Relaxed structures from a DFT study of aniline adsorbed on Ru(0001), with a full layer of H in fcc hollows

They can include metastable forms and reference structures, such as a clean host or a free molecule. Learned potentials proposed many of the starting structures, and made any amorphous part.

A slab (C6H23NRu64), relaxed in r2SCAN+rVV10 with the first 32 atoms held:
94
Lattice="10.788 0 0 -5.394 9.3427 0 0 0 28" pbc="T T F"
Ru 0 1.557 5
Ru 2.697 1.557 5
Ru 5.394 1.557 5
Ru 8.091 1.557 5
Ru -1.349 3.893 5
Ru 1.349 3.893 5
Ru 4.045 3.893 5
Ru 6.743 3.893 5
Ru -2.697 6.229 5
Ru 0 6.229 5
Ru 2.697 6.229 5
Ru 5.394 6.229 5
Ru -4.045 8.564 5
Ru -1.349 8.564 5
Ru 1.349 8.564 5
Ru 4.045 8.564 5
Ru 1.349 0.779 7.126
Ru 4.045 0.779 7.126
Ru 6.743 0.779 7.126
Ru 9.44 0.779 7.126
Ru 0 3.114 7.126
Ru 2.697 3.114 7.126
Ru 5.394 3.114 7.126
Ru 8.091 3.114 7.126
Ru -1.349 5.45 7.126
Ru 1.349 5.45 7.126
Ru 4.045 5.45 7.126
Ru 6.743 5.45 7.126
Ru -2.697 7.786 7.126
Ru 0 7.786 7.126
Ru 2.697 7.786 7.126
Ru 5.394 7.786 7.126
Ru 0.005 1.554 9.23
Ru 2.701 1.555 9.23
Ru 5.398 1.554 9.231
Ru 8.097 1.554 9.231
Ru -1.342 3.89 9.228
Ru 1.353 3.89 9.233
Ru 4.049 3.89 9.229
Ru 6.747 3.89 9.233
Ru -2.692 6.226 9.232
Ru 0.006 6.226 9.235
Ru 2.7 6.226 9.236
Ru 5.399 6.226 9.232
Ru -4.04 8.563 9.23
Ru -1.344 8.561 9.232
Ru 1.354 8.562 9.239
Ru 4.05 8.561 9.233
Ru 1.356 0.773 11.336
Ru 4.051 0.776 11.339
Ru 6.75 0.775 11.334
Ru 9.448 0.776 11.339
Ru 0.007 3.112 11.337
Ru 2.704 3.111 11.337
Ru 5.399 3.113 11.337
Ru 8.1 3.112 11.337
Ru -1.343 5.443 11.336
Ru 1.356 5.449 11.342
Ru 4.053 5.444 11.336
Ru 6.75 5.448 11.336
Ru -2.69 7.781 11.337
Ru 0.008 7.779 11.34
Ru 2.703 7.781 11.341
Ru 5.401 7.781 11.337
H 5.39 0.005 12.355
H 8.112 0.007 12.358
H -1.34 2.326 12.378
H 1.358 2.337 12.374
H 4.057 2.326 12.378
H 6.752 2.356 12.365
H -2.686 4.663 12.375
H -0.002 4.659 12.369
H 2.717 4.66 12.37
H 5.403 4.663 12.374
H -4.036 7.004 12.375
H -1.36 6.99 12.363
H 1.357 7.002 12.358
H 4.074 6.991 12.364
H -5.391 9.335 12.376
H -2.681 9.336 12.377
H 5.838 1.002 14.535
H 7.524 1.038 14.544
N 6.689 0.566 14.855
C 0.134 7.793 14.914
C 2.55 7.85 14.924
H -0.818 8.312 14.88
H 3.477 8.414 14.897
C 1.325 8.536 14.888
C 1.392 5.733 15.029
H -0.754 5.852 15
H 3.531 5.956 15.019
C 0.176 6.409 14.99
C 2.575 6.467 15.001
H 1.418 4.651 15.08

A slab (C6H23NRu64), relaxed in r2SCAN+rVV10 with the first 32 atoms held:
94
Lattice="10.788 0 0 -5.394 9.3427 0 0 0 28" pbc="T T F"
Ru 0 1.557 5
Ru 2.697 1.557 5
Ru 5.394 1.557 5
Ru 8.091 1.557 5
Ru -1.349 3.893 5
Ru 1.349 3.893 5
Ru 4.045 3.893 5
Ru 6.743 3.893 5
Ru -2.697 6.229 5
Ru 0 6.229 5
Ru 2.697 6.229 5
Ru 5.394 6.229 5
Ru -4.045 8.564 5
Ru -1.349 8.564 5
Ru 1.349 8.564 5
Ru 4.045 8.564 5
Ru 1.349 0.779 7.126
Ru 4.045 0.779 7.126
Ru 6.743 0.779 7.126
Ru 9.44 0.779 7.126
Ru 0 3.114 7.126
Ru 2.697 3.114 7.126
Ru 5.394 3.114 7.126
Ru 8.091 3.114 7.126
Ru -1.349 5.45 7.126
Ru 1.349 5.45 7.126
Ru 4.045 5.45 7.126
Ru 6.743 5.45 7.126
Ru -2.697 7.786 7.126
Ru 0 7.786 7.126
Ru 2.697 7.786 7.126
Ru 5.394 7.786 7.126
Ru 0.004 1.555 9.233
Ru 2.701 1.554 9.235
Ru 5.398 1.555 9.233
Ru 8.096 1.555 9.23
Ru -1.344 3.89 9.23
Ru 1.352 3.889 9.229
Ru 4.051 3.89 9.232
Ru 6.748 3.889 9.229
Ru -2.693 6.226 9.233
Ru 0.004 6.225 9.231
Ru 2.702 6.226 9.233
Ru 5.399 6.226 9.231
Ru -4.04 8.563 9.235
Ru -1.344 8.562 9.239
Ru 1.354 8.563 9.231
Ru 4.051 8.563 9.229
Ru 1.359 0.773 11.343
Ru 4.051 0.774 11.34
Ru 6.752 0.775 11.338
Ru 9.448 0.774 11.338
Ru 0.008 3.109 11.338
Ru 2.703 3.113 11.336
Ru 5.401 3.112 11.337
Ru 8.098 3.111 11.336
Ru -1.341 5.444 11.338
Ru 1.356 5.444 11.336
Ru 4.055 5.445 11.337
Ru 6.749 5.445 11.337
Ru -2.69 7.784 11.34
Ru 0.007 7.782 11.333
Ru 2.706 7.782 11.336
Ru 5.399 7.781 11.336
H 5.418 0.002 12.356
H -1.333 2.327 12.375
H 1.357 2.345 12.369
H 6.748 2.325 12.376
H 4.055 2.354 12.362
H -2.685 4.672 12.376
H 0.008 4.669 12.378
H 2.705 4.666 12.374
H 5.406 4.664 12.376
H -1.336 6.986 12.357
H 1.379 6.99 12.366
H 4.054 7.003 12.374
H 6.732 6.99 12.362
H -2.689 9.338 12.359
H 2.703 9.337 12.378
H 5.39 9.331 12.368
H 0.638 8.431 14.549
H -0.185 6.961 14.551
C 3.992 0.65 14.923
H 4.924 1.206 14.894
H -2.569 6.8 14.895
C -2.582 7.885 14.924
N -0.17 7.919 14.864
C -1.369 8.59 14.895
C 1.578 0.617 15.025
C 2.78 1.319 14.994
H 2.774 2.403 15.005
H 6.075 8.006 15.007
C -3.786 8.568 14.995
H 0.634 1.145 15.071

A slab (C6H23NRu64), relaxed in r2SCAN+rVV10 with the first 32 atoms held:
94
Lattice="10.788 0 0 -5.394 9.3427 0 0 0 28" pbc="T T F"
Ru 0 1.557 5
Ru 2.697 1.557 5
Ru 5.394 1.557 5
Ru 8.091 1.557 5
Ru -1.349 3.893 5
Ru 1.349 3.893 5
Ru 4.045 3.893 5
Ru 6.743 3.893 5
Ru -2.697 6.229 5
Ru 0 6.229 5
Ru 2.697 6.229 5
Ru 5.394 6.229 5
Ru -4.045 8.564 5
Ru -1.349 8.564 5
Ru 1.349 8.564 5
Ru 4.045 8.564 5
Ru 1.349 0.779 7.126
Ru 4.045 0.779 7.126
Ru 6.743 0.779 7.126
Ru 9.44 0.779 7.126
Ru 0 3.114 7.126
Ru 2.697 3.114 7.126
Ru 5.394 3.114 7.126
Ru 8.091 3.114 7.126
Ru -1.349 5.45 7.126
Ru 1.349 5.45 7.126
Ru 4.045 5.45 7.126
Ru 6.743 5.45 7.126
Ru -2.697 7.786 7.126
Ru 0 7.786 7.126
Ru 2.697 7.786 7.126
Ru 5.394 7.786 7.126
Ru 0.006 1.554 9.236
Ru 2.702 1.554 9.236
Ru 5.399 1.554 9.229
Ru 8.096 1.555 9.229
Ru -1.345 3.889 9.227
Ru 1.353 3.889 9.233
Ru 4.052 3.889 9.227
Ru 6.747 3.89 9.235
Ru -2.695 6.225 9.232
Ru 0.005 6.226 9.231
Ru 2.702 6.225 9.231
Ru 5.401 6.226 9.231
Ru -4.04 8.564 9.243
Ru -1.344 8.561 9.233
Ru 1.354 8.564 9.229
Ru 4.05 8.56 9.232
Ru 1.355 0.773 11.347
Ru 4.055 0.775 11.338
Ru 6.749 0.774 11.334
Ru 9.445 0.776 11.338
Ru 0.006 3.112 11.338
Ru 2.705 3.112 11.338
Ru 5.401 3.111 11.336
Ru 8.098 3.11 11.337
Ru -1.343 5.443 11.334
Ru 1.356 5.449 11.336
Ru 4.051 5.443 11.335
Ru 6.75 5.448 11.34
Ru -2.69 7.78 11.338
Ru 0.007 7.78 11.336
Ru 2.704 7.781 11.336
Ru 5.401 7.778 11.339
H 5.363 9.331 12.349
H -1.331 2.324 12.381
H 4.046 2.323 12.38
H 6.752 2.336 12.373
H 1.359 2.388 12.364
H -2.681 4.663 12.372
H 0.006 4.665 12.373
H 2.71 4.665 12.375
H 5.396 4.662 12.37
H -4.039 7.004 12.358
H -1.319 6.988 12.365
H 1.358 7.004 12.375
H 4.033 6.988 12.361
H -2.648 9.33 12.351
H 0.006 9.335 12.376
H 2.711 9.336 12.375
N 1.368 0.599 14.561
H 0.532 1.14 14.703
H 2.232 1.095 14.702
H -1.918 8.366 14.835
H 4.576 8.475 14.811
C -4.061 8.591 14.817
C -2.871 7.853 14.904
C 5.501 7.914 14.891
C 6.655 5.806 15.137
H -1.987 5.921 15.118
H 4.517 6.03 15.095
C -2.916 6.477 15.067
C 5.474 6.537 15.054
H 6.629 4.729 15.246

A slab (C6H23NRu64), relaxed in r2SCAN+rVV10 with the first 32 atoms held:
94
Lattice="10.788 0 0 -5.394 9.3427 0 0 0 28" pbc="T T F"
Ru 0 1.557 5
Ru 2.697 1.557 5
Ru 5.394 1.557 5
Ru 8.091 1.557 5
Ru -1.349 3.893 5
Ru 1.349 3.893 5
Ru 4.045 3.893 5
Ru 6.743 3.893 5
Ru -2.697 6.229 5
Ru 0 6.229 5
Ru 2.697 6.229 5
Ru 5.394 6.229 5
Ru -4.045 8.564 5
Ru -1.349 8.564 5
Ru 1.349 8.564 5
Ru 4.045 8.564 5
Ru 1.349 0.779 7.126
Ru 4.045 0.779 7.126
Ru 6.743 0.779 7.126
Ru 9.44 0.779 7.126
Ru 0 3.114 7.126
Ru 2.697 3.114 7.126
Ru 5.394 3.114 7.126
Ru 8.091 3.114 7.126
Ru -1.349 5.45 7.126
Ru 1.349 5.45 7.126
Ru 4.045 5.45 7.126
Ru 6.743 5.45 7.126
Ru -2.697 7.786 7.126
Ru 0 7.786 7.126
Ru 2.697 7.786 7.126
Ru 5.394 7.786 7.126
Ru 0.005 1.555 9.229
Ru 2.702 1.556 9.232
Ru 5.399 1.554 9.239
Ru 8.096 1.556 9.236
Ru -1.343 3.89 9.233
Ru 1.353 3.89 9.23
Ru 4.051 3.891 9.232
Ru 6.748 3.889 9.235
Ru -2.691 6.225 9.229
Ru 0.006 6.226 9.23
Ru 2.7 6.225 9.229
Ru 5.399 6.226 9.231
Ru -4.04 8.562 9.233
Ru -1.343 8.56 9.231
Ru 1.354 8.562 9.233
Ru 4.05 8.561 9.232
Ru 1.353 0.775 11.337
Ru 4.053 0.775 11.335
Ru 6.75 0.776 11.34
Ru 9.449 0.776 11.336
Ru 0.007 3.111 11.337
Ru 2.703 3.111 11.339
Ru 5.404 3.111 11.34
Ru 8.097 3.109 11.342
Ru -1.342 5.445 11.337
Ru 1.357 5.447 11.335
Ru 4.053 5.446 11.337
Ru 6.751 5.449 11.336
Ru -2.69 7.78 11.337
Ru 0.007 7.779 11.339
Ru 2.705 7.783 11.337
Ru 5.399 7.78 11.336
H -1.328 2.324 12.37
H 1.362 2.331 12.378
H 4.039 2.336 12.357
H 6.752 2.331 12.357
H -2.687 4.68 12.368
H 0.004 4.662 12.374
H 2.711 4.661 12.377
H 5.403 4.69 12.363
H -4.033 7.002 12.375
H -1.335 7.005 12.378
H 1.357 7.008 12.376
H 4.053 7.001 12.375
H -5.382 9.339 12.374
H -2.709 9.325 12.365
H 0.006 9.321 12.357
H 2.726 9.326 12.364
H 3.43 1.399 14.542
H -1.127 9.278 14.544
N 4.243 0.893 14.858
C 6.655 0.881 14.919
C 5.435 1.575 14.888
C 5.456 2.979 14.916
H 4.519 3.526 14.886
H 1.257 9.139 14.891
H 8.785 1.022 15.008
C 7.853 1.575 14.993
C 7.87 2.967 15.022
C 6.662 3.658 14.989
H 6.658 4.742 15
H -1.98 3.505 15.071

A slab (C6H23NRu64), relaxed in rev-vdW-DF2 with the first 32 atoms held:
94
Lattice="10.8452 0 0 -5.4226 9.3922 0 0 0 28.1484" pbc="T T F"
Ru 0 1.565 5.027
Ru 2.711 1.565 5.027
Ru 5.423 1.565 5.027
Ru 8.134 1.565 5.027
Ru -1.356 3.914 5.027
Ru 1.356 3.914 5.027
Ru 4.066 3.914 5.027
Ru 6.779 3.914 5.027
Ru -2.711 6.262 5.027
Ru 0 6.262 5.027
Ru 2.711 6.262 5.027
Ru 5.423 6.262 5.027
Ru -4.066 8.609 5.027
Ru -1.356 8.609 5.027
Ru 1.356 8.609 5.027
Ru 4.066 8.609 5.027
Ru 1.356 0.783 7.164
Ru 4.066 0.783 7.164
Ru 6.779 0.783 7.164
Ru 9.49 0.783 7.164
Ru 0 3.131 7.164
Ru 2.711 3.131 7.164
Ru 5.423 3.131 7.164
Ru 8.134 3.131 7.164
Ru -1.356 5.479 7.164
Ru 1.356 5.479 7.164
Ru 4.066 5.479 7.164
Ru 6.779 5.479 7.164
Ru -2.711 7.827 7.164
Ru 0 7.827 7.164
Ru 2.711 7.827 7.164
Ru 5.423 7.827 7.164
Ru 0.005 1.563 9.278
Ru 2.715 1.563 9.28
Ru 5.427 1.562 9.286
Ru 8.138 1.564 9.283
Ru -1.351 3.911 9.281
Ru 1.36 3.911 9.279
Ru 4.072 3.911 9.281
Ru 6.784 3.909 9.282
Ru -2.706 6.258 9.277
Ru 0.005 6.259 9.279
Ru 2.715 6.258 9.279
Ru 5.427 6.259 9.28
Ru -4.062 8.607 9.281
Ru -1.35 8.605 9.279
Ru 1.361 8.607 9.281
Ru 4.072 8.606 9.28
Ru 1.359 0.779 11.396
Ru 4.073 0.779 11.393
Ru 6.785 0.78 11.398
Ru 9.498 0.78 11.394
Ru 0.006 3.127 11.396
Ru 2.716 3.127 11.397
Ru 5.432 3.127 11.399
Ru 8.138 3.125 11.4
Ru -1.351 5.474 11.396
Ru 1.363 5.475 11.395
Ru 4.074 5.475 11.396
Ru 6.786 5.477 11.394
Ru -2.706 7.821 11.396
Ru 0.006 7.821 11.397
Ru 2.719 7.824 11.395
Ru 5.427 7.822 11.396
H -1.34 2.338 12.439
H 1.367 2.343 12.445
H 4.064 2.349 12.425
H 6.786 2.343 12.431
H -2.703 4.7 12.438
H 0.003 4.688 12.442
H 2.724 4.686 12.444
H 5.432 4.709 12.434
H -4.056 7.038 12.442
H -1.345 7.042 12.445
H 1.363 7.045 12.443
H 4.074 7.039 12.443
H -5.413 9.389 12.442
H -2.723 9.376 12.431
H 0.006 9.374 12.425
H 2.735 9.378 12.432
H 3.42 1.42 14.633
H -1.191 9.314 14.63
N 4.234 0.892 14.936
C 6.654 0.822 15.018
C 5.445 1.547 14.985
C 5.499 2.956 15.023
H 4.57 3.53 14.992
H 1.202 9.122 14.981
H 8.796 0.909 15.126
C 7.871 1.489 15.108
C 7.92 2.885 15.15
C 6.725 3.608 15.112
H 6.747 4.7 15.132
H 8.878 3.403 15.211

A slab (C6H23NRu64), relaxed in vdW-DF2 with the first 32 atoms held:
94
Lattice="11.1785 0 0 -5.5893 9.6809 0 0 0 29.0136" pbc="T T F"
Ru 0 1.613 5.181
Ru 2.795 1.613 5.181
Ru 5.589 1.613 5.181
Ru 8.384 1.613 5.181
Ru -1.398 4.034 5.181
Ru 1.398 4.034 5.181
Ru 4.191 4.034 5.181
Ru 6.987 4.034 5.181
Ru -2.795 6.455 5.181
Ru 0 6.455 5.181
Ru 2.795 6.455 5.181
Ru 5.589 6.455 5.181
Ru -4.191 8.874 5.181
Ru -1.398 8.874 5.181
Ru 1.398 8.874 5.181
Ru 4.191 8.874 5.181
Ru 1.398 0.807 7.384
Ru 4.191 0.807 7.384
Ru 6.987 0.807 7.384
Ru 9.782 0.807 7.384
Ru 0 3.227 7.384
Ru 2.795 3.227 7.384
Ru 5.589 3.227 7.384
Ru 8.384 3.227 7.384
Ru -1.398 5.647 7.384
Ru 1.398 5.647 7.384
Ru 4.191 5.647 7.384
Ru 6.987 5.647 7.384
Ru -2.795 8.068 7.384
Ru 0 8.068 7.384
Ru 2.795 8.068 7.384
Ru 5.589 8.068 7.384
Ru 0.006 1.611 9.564
Ru 2.8 1.611 9.565
Ru 5.595 1.61 9.569
Ru 8.39 1.611 9.567
Ru -1.392 4.031 9.566
Ru 1.403 4.031 9.565
Ru 4.197 4.032 9.565
Ru 6.992 4.03 9.567
Ru -2.789 6.45 9.564
Ru 0.006 6.451 9.565
Ru 2.799 6.45 9.565
Ru 5.595 6.451 9.566
Ru -4.186 8.871 9.566
Ru -1.391 8.87 9.565
Ru 1.403 8.871 9.566
Ru 4.197 8.871 9.566
Ru 1.401 0.803 11.747
Ru 4.198 0.803 11.744
Ru 6.994 0.804 11.745
Ru 9.789 0.804 11.746
Ru 0.005 3.223 11.747
Ru 2.8 3.224 11.748
Ru 5.597 3.224 11.746
Ru 8.389 3.223 11.748
Ru -1.392 5.643 11.747
Ru 1.404 5.644 11.746
Ru 4.199 5.643 11.747
Ru 6.994 5.646 11.746
Ru -2.789 8.062 11.747
Ru 0.007 8.062 11.748
Ru 2.801 8.065 11.747
Ru 5.594 8.063 11.747
H -1.386 2.413 12.768
H 1.406 2.417 12.773
H 4.188 2.417 12.761
H 6.99 2.416 12.753
H -2.789 4.845 12.767
H 0.002 4.835 12.771
H 2.804 4.834 12.773
H 5.595 4.849 12.763
H -4.184 7.257 12.772
H -1.388 7.26 12.774
H 1.402 7.262 12.773
H 4.197 7.257 12.771
H -5.582 9.679 12.772
H -2.798 9.673 12.766
H 0.003 9.667 12.759
H 2.811 9.673 12.764
H 3.689 1.315 15.204
H -0.984 9.582 15.206
N 4.526 0.854 15.536
C 6.961 0.982 15.589
C 5.697 1.612 15.558
C 5.639 3.023 15.588
H 4.674 3.518 15.56
H 1.429 9.58 15.562
H 9.088 1.246 15.673
C 8.127 1.746 15.659
C 8.065 3.146 15.69
H 8.972 3.734 15.736
C 6.812 3.775 15.658
H 6.749 4.856 15.672
